Relaxed point defects in In4As3P (Pmm2)

Each is one defect in a periodic cell, named by the atoms that it adds and removes. Nearby atoms may have rearranged, and its site needn't be the most stable one. Unless it was free, the lattice is the bulk crystal's, which may come from another functional.

Sb in place of one In atom (As18In23P6Sb), relaxed in r2SCAN+rVV10:
48
Lattice="0 8.5309 -6.0316 0 8.5309 6.0316 12.7926 0 0" pbc="T T T"
As 2.151 8.546 -4.522
As 6.405 8.549 -4.484
As 10.648 8.552 -4.533
In 2.166 6.353 -3.07
In 10.614 6.364 -3.079
In 6.397 6.353 -3.029
In 2.192 10.678 -2.98
In 6.408 10.728 -3.009
In 10.652 10.692 -2.998
As 12.782 6.439 -1.619
As 4.275 2.168 -1.506
As 8.518 2.174 -1.516
As 4.266 6.359 -1.5
As 8.525 6.366 -1.496
As 0.018 10.703 -1.501
As 8.53 10.681 -1.467
As 0.009 14.901 -1.501
As 4.288 14.915 -1.466
As 8.529 14.906 -1.462
As 4.304 10.67 -1.445
In 4.295 0.021 -0.003
In 8.506 0.027 -0.018
In 0.008 8.533 -0.026
In 4.297 8.5 0.014
In 8.525 8.515 0.004
Sb 0.025 4.311 0.148
In 4.327 4.261 0.077
In 8.494 4.259 0.073
In 0.005 12.802 0.077
In 4.273 12.799 0.082
In 8.533 12.791 0.086
P 6.412 4.268 1.531
As 2.139 8.51 1.514
As 10.673 8.519 1.518
P 2.139 12.79 1.506
P 6.401 12.809 1.515
P 10.664 12.794 1.506
P 2.336 4.239 1.635
P 10.515 4.256 1.599
As 6.414 8.513 1.554
In 6.411 6.333 3.028
In 2.172 6.353 3.033
In 10.643 6.358 3.028
In 2.154 10.703 2.98
In 6.392 10.724 2.984
In 10.639 10.712 2.98
As 12.79 10.677 4.485
In 0.006 8.533 6.025

Sb in place of one In atom (As18In23P6Sb, charge -2), loosely relaxed in r2SCAN+rVV10:
48
Lattice="0 8.5309 -6.0316 0 8.5309 6.0316 12.7926 0 0" pbc="T T T"
As 10.686 8.548 -4.572
As 2.091 8.526 -4.537
As 6.386 8.587 -4.479
In 2.121 6.304 -3.092
In 6.431 6.352 -3.078
In 10.697 6.363 -3.085
In 2.177 10.709 -3.053
In 10.649 10.716 -3.105
In 6.483 10.808 -3.044
As 4.269 6.361 -1.582
As 0.011 10.754 -1.566
As 0.117 2.404 -1.484
As 0.013 6.316 -1.487
As 8.554 6.374 -1.534
As 4.314 10.703 -1.523
As 4.352 14.91 -1.474
As 0.072 14.952 -1.462
As 8.546 10.617 -1.435
In 4.287 8.505 -0.067
In 12.76 8.561 -0.115
In 4.273 0.028 0
In 8.442 4.228 -0.001
In 4.151 4.251 -0.014
In 8.468 8.494 0.043
In 8.564 12.844 -0.016
In 8.48 17.005 -0.016
In 0.015 12.823 0.08
In 4.297 12.793 0.071
Sb 12.485 4.618 0.647
P 6.243 4.293 1.423
As 2.128 8.458 1.411
P 2.115 4.299 1.534
As 10.673 8.599 1.473
P 2.172 12.747 1.477
P 6.448 12.793 1.475
P 10.663 12.796 1.492
As 6.349 8.473 1.559
P 9.536 4.313 2.235
In 11.086 6.291 2.633
In 2.101 10.606 2.908
In 6.522 6.278 3.044
In 2.213 6.362 3.039
In 6.452 10.707 2.971
In 10.798 10.732 3.02
As 8.743 6.418 4.444
As 8.585 10.647 4.498
As 4.263 10.67 4.452
In 0.003 8.694 5.894

Sb in place of one In atom (As18In23P6Sb, charge -4), loosely relaxed in r2SCAN+rVV10:
48
Lattice="0 8.5309 -6.0316 0 8.5309 6.0316 12.7926 0 0" pbc="T T T"
In 8.663 8.519 -6.009
Sb 1.031 8.51 -5.339
As 6.418 8.516 -4.698
As 10.899 8.561 -4.68
As 3.507 8.569 -3.484
In 1.78 10.541 -3.329
In 1.937 6.489 -3.206
In 10.603 6.474 -3.111
In 10.583 10.622 -3.087
In 6.287 6.458 -3.006
In 6.281 10.593 -3.014
As 4.217 2.189 -1.525
As 8.482 6.391 -1.517
As 12.715 6.373 -1.509
As 8.457 10.687 -1.509
As 12.697 10.701 -1.485
As 4.105 10.8 -1.496
As 4.208 14.847 -1.504
As 4.159 6.236 -1.435
In 12.787 4.163 -0.068
In 4.188 8.539 -0.113
In 8.522 4.232 0.026
In 8.498 8.536 0.004
In 12.766 8.528 0.017
In 8.505 12.842 0.033
In 0.004 12.915 -0.037
In 4.317 4.214 0.183
In 4.337 12.779 0.162
P 10.664 4.207 1.442
P 10.651 12.868 1.449
P 2.076 4.232 1.467
As 2.126 8.522 1.544
As 6.316 8.528 1.488
As 10.608 8.528 1.535
P 2.104 12.833 1.483
P 6.453 4.197 1.577
P 6.448 12.854 1.59
In 10.712 10.796 2.949
In 2.014 6.281 3.012
In 6.347 6.342 2.996
In 10.717 6.27 2.954
In 6.372 10.711 3.007
In 2.013 10.766 3.007
As 8.529 6.395 4.455
As 8.543 10.662 4.474
As 12.736 6.587 4.582
As 12.733 10.47 4.58
In 3.928 8.531 5.947

Sb in place of one In atom (As18In23P6Sb, charge -3, atomic moments summing to 0.5 μB), loosely relaxed in r2SCAN+rVV10:
48
Lattice="0 8.5309 -6.0316 0 8.5309 6.0316 12.7926 0 0" pbc="T T T"
In 8.505 8.54 -5.996
As 2.126 8.607 -4.598
As 10.712 8.573 -4.559
As 6.376 8.617 -4.486
In 10.828 10.85 -3.234
In 2.05 6.417 -3.132
In 6.432 6.378 -3.078
In 10.804 6.387 -3.067
In 2.193 10.737 -3.017
In 6.544 10.843 -3.045
As 4.24 6.389 -1.621
As 8.586 6.426 -1.578
As 0.059 6.108 -1.456
As 8.657 10.623 -1.479
As 0.044 10.671 -1.492
As 4.364 10.705 -1.52
As 0.054 14.931 -1.482
As 4.36 14.902 -1.506
As 0.09 2.448 -1.442
In 0.004 8.392 -0.158
In 8.409 4.29 -0.067
In 4.296 8.504 -0.06
In 4.076 4.284 -0.037
In 8.514 8.526 0.045
In 8.584 12.815 -0.009
In 0.044 12.798 0.076
In 4.305 12.799 0.069
Sb 12.279 4.279 0.982
P 6.189 4.288 1.374
As 2.134 8.476 1.435
P 2.053 4.272 1.523
As 6.38 8.472 1.55
As 10.726 8.538 1.482
P 2.194 12.799 1.485
P 6.46 12.811 1.472
P 10.683 12.812 1.489
P 9.299 4.3 2.246
In 10.892 6.245 2.751
In 2.08 10.66 2.915
In 2.198 6.338 3.014
In 6.542 6.254 3.001
In 6.462 10.715 2.955
In 10.82 10.723 2.991
As 4.27 10.7 4.42
As 8.684 6.457 4.527
As 8.598 10.665 4.478
In 0.003 8.685 5.868
In 4.29 8.577 5.973

Sb in place of one In atom (As18In23P6Sb, charge -1, atomic moments summing to 0.5 μB), loosely relaxed in r2SCAN+rVV10:
48
Lattice="0 8.5309 -6.0316 0 8.5309 6.0316 12.7926 0 0" pbc="T T T"
As 2.138 8.512 -4.562
As 10.659 8.527 -4.579
As 6.401 8.519 -4.494
In 2.165 6.311 -3.131
In 10.621 6.328 -3.149
In 6.401 6.332 -3.006
In 2.187 10.612 -2.993
In 10.646 10.628 -3.003
In 6.404 10.701 -3.033
As 12.783 6.455 -1.699
As 4.244 6.343 -1.509
As 8.557 6.354 -1.505
As 4.307 10.638 -1.458
As 0.014 10.725 -1.515
As 8.516 10.655 -1.476
As 4.279 14.89 -1.473
As 8.525 14.893 -1.459
As 0.007 14.951 -1.489
As 0.024 2.508 -1.303
In 0.008 0.154 -0.102
In 0.01 8.519 -0.073
In 4.307 4.206 0.034
In 8.493 4.213 0.033
In 4.277 8.482 0.028
In 8.554 8.505 0.021
In 0.011 12.837 0.068
In 4.281 12.769 0.072
In 8.533 12.766 0.08
Sb 0.005 4.921 0.589
P 6.403 4.244 1.499
As 2.12 8.503 1.52
As 6.417 8.464 1.538
As 10.703 8.522 1.53
P 2.153 12.732 1.486
P 10.664 12.738 1.487
P 6.404 12.79 1.514
P 2.346 4.174 1.635
P 10.463 4.2 1.629
In 2.15 6.317 3.008
In 6.408 6.292 3.029
In 10.649 6.333 3.016
In 2.022 10.681 3.045
In 6.401 10.684 2.957
In 10.807 10.7 3.061
As 4.268 10.66 4.472
As 8.546 10.678 4.46
In 4.294 8.541 6.013
In 8.498 8.562 6.001

Sb in place of one In atom (As36In47P12Sb, charge +2), relaxed in r2SCAN+rVV10:
96
Lattice="0 8.5309 -12.0631 0 -8.5309 -12.0631 -12.7926 8.5309 0" pbc="T T T"
P -6.396 4.266 -22.602
In -6.392 2.192 -21.115
In -2.109 2.247 -21.096
In -10.684 6.286 -21.097
In -6.401 6.34 -21.115
As 0 -2.167 -19.563
As -4.251 2.155 -19.594
As 0 2.169 -19.563
As -8.542 6.378 -19.594
In -4.259 -0.001 -18.098
In 0 0.001 -18.081
In -8.533 8.533 -18.098
In -0.001 -4.284 -17.999
In -8.539 4.265 -18.012
In -4.253 4.268 -18.012
In 0.001 4.286 -17.999
As -6.395 0.001 -16.571
As -2.133 0.001 -16.56
P -10.669 4.264 -16.56
P -6.396 4.266 -16.596
P -2.123 4.268 -16.56
As -10.66 8.532 -16.56
As -6.398 8.532 -16.571
In -2.143 -2.18 -15.081
In -10.602 2.164 -15.112
In -6.385 2.19 -15.109
In -2.142 2.181 -15.081
In -6.408 6.342 -15.108
In -10.65 6.351 -15.081
In -2.19 6.368 -15.111
In -10.649 10.712 -15.081
As -4.274 -2.16 -13.557
As -0.001 -2.17 -13.565
As -8.511 2.187 -13.558
As -4.273 2.164 -13.557
As 0.001 2.172 -13.565
As -4.282 6.346 -13.558
As -8.52 6.368 -13.557
As -8.518 10.692 -13.557
As 0.001 -6.341 -13.549
As -0.001 6.343 -13.548
In -8.485 0.001 -12.138
In -4.289 0.002 -12.073
In 0 0.001 -12.06
In -8.504 8.53 -12.073
In -4.307 8.532 -12.138
In -4.277 -4.247 -11.975
In -8.516 4.282 -11.974
In -4.277 4.251 -11.974
In -8.516 12.779 -11.975
In -0.001 -4.209 -11.913
In 0 4.211 -11.913
P -2.146 -4.242 -10.54
As -10.653 0.001 -10.54
As -6.423 0.001 -10.519
As -2.147 0.002 -10.549
P -2.145 4.245 -10.54
P -10.648 4.288 -10.541
P -6.396 4.266 -10.538
As -10.646 8.531 -10.549
As -6.369 8.531 -10.519
As -2.14 8.531 -10.54
P -10.647 12.775 -10.541
In -6.399 2.192 -9.051
In -6.393 6.34 -9.051
In -2.141 -2.16 -9.05
In -10.684 2.247 -9.033
In -2.14 2.163 -9.049
In -2.109 6.286 -9.033
In -10.653 6.369 -9.049
In -10.652 10.693 -9.05
As -4.27 -2.165 -7.525
As 0 -2.166 -7.534
As -8.541 2.157 -7.532
As -4.269 2.164 -7.523
As 0 2.168 -7.534
As -8.524 6.368 -7.523
As -4.252 6.376 -7.532
As -8.523 10.698 -7.525
In 0 0.001 -6.063
In -4.278 -0.001 -6.049
In -8.514 8.534 -6.049
In -8.539 4.27 -5.948
In -4.253 4.263 -5.949
As -2.129 -0.001 -4.524
P -10.668 4.269 -4.495
P -6.396 4.266 -4.532
P -2.124 4.263 -4.496
As -10.664 8.533 -4.525
In -6.405 2.19 -3.045
In -2.188 2.162 -3.049
In -6.387 6.342 -3.045
In -10.604 6.371 -3.048
As -4.28 2.187 -1.495
As -8.513 6.345 -1.494
Sb 0 0.001 -0.01

Sb in place of one In atom (As36In47P12Sb, charge +1, atomic moments summing to 0.6 μB), relaxed in r2SCAN+rVV10:
96
Lattice="0 8.5309 -12.0631 0 -8.5309 -12.0631 -12.7926 8.5309 0" pbc="T T T"
P -6.397 4.267 -22.602
In -6.405 2.189 -21.119
In -2.135 2.231 -21.091
In -10.66 6.302 -21.091
In -6.388 6.345 -21.119
As -0.002 -2.159 -19.578
As -4.275 2.163 -19.585
As 0 2.163 -19.578
As -8.519 6.372 -19.587
In -4.269 0.001 -18.1
In -0.001 0.002 -18.092
In -8.525 8.534 -18.099
In -0.001 -4.27 -18.013
In -8.526 4.269 -18.008
In -4.264 4.267 -18.006
In -0.001 4.274 -18.013
As -6.399 0.001 -16.568
As -2.136 0.002 -16.571
P -10.665 4.275 -16.581
P -6.396 4.266 -16.577
P -2.127 4.262 -16.576
As -10.658 8.534 -16.57
As -6.395 8.533 -16.568
In -2.14 -2.177 -15.091
In -10.614 2.185 -15.122
In -6.391 2.185 -15.096
In -2.14 2.181 -15.092
In -6.403 6.348 -15.097
In -10.654 6.354 -15.092
In -2.179 6.353 -15.117
In -10.655 10.713 -15.091
As 0 -6.294 -13.612
As -4.268 -2.158 -13.56
As 0 -2.155 -13.569
As -8.52 2.181 -13.553
As -4.267 2.162 -13.56
As -0.001 2.165 -13.568
As -0.002 6.305 -13.605
As -8.526 6.371 -13.56
As -4.276 6.352 -13.553
As -8.527 10.691 -13.56
Sb 0 -8.525 -12.061
In -8.479 0 -12.108
In -4.266 0.002 -12.076
In -0.001 0.004 -12.065
In -8.528 8.531 -12.076
In -4.316 8.534 -12.109
In -4.276 -4.248 -11.979
In -8.519 4.281 -11.978
In -4.276 4.253 -11.977
In -8.518 12.781 -11.977
In -0.002 -4.22 -11.949
In 0.001 4.228 -11.946
P -2.145 -4.252 -10.547
As -10.576 0.001 -10.487
As -6.391 0.002 -10.526
As -2.138 0.002 -10.541
P -10.651 4.278 -10.548
P -6.398 4.267 -10.539
P -2.144 4.254 -10.547
As -10.657 8.531 -10.541
As -6.404 8.533 -10.527
As -2.217 8.532 -10.489
P -10.649 12.785 -10.545
In -2.135 -2.174 -9.055
In -6.389 2.189 -9.055
In -2.134 2.176 -9.053
In -6.406 6.345 -9.056
In -10.66 6.356 -9.054
In -10.659 10.706 -9.054
In -10.659 2.231 -9.029
In -2.135 6.302 -9.03
As -4.261 -2.168 -7.522
As -0.001 -2.166 -7.531
As -8.52 2.165 -7.522
As -4.262 2.168 -7.521
As 0 2.169 -7.531
As -8.533 6.365 -7.522
As -4.275 6.371 -7.524
As -8.532 10.701 -7.521
In 0 0.002 -6.059
In -4.271 0 -6.046
In -8.523 8.533 -6.046
In -8.53 4.269 -5.943
In -4.267 4.267 -5.945
As -2.128 0.002 -4.522
P -10.668 4.262 -4.514
P -6.398 4.267 -4.515
P -2.129 4.276 -4.517
As -10.666 8.533 -4.522
In -2.179 2.185 -3.059
In -10.616 6.353 -3.055
In -6.403 2.186 -3.033
In -6.392 6.348 -3.033
As -4.274 2.183 -1.491
As -8.52 6.35 -1.49
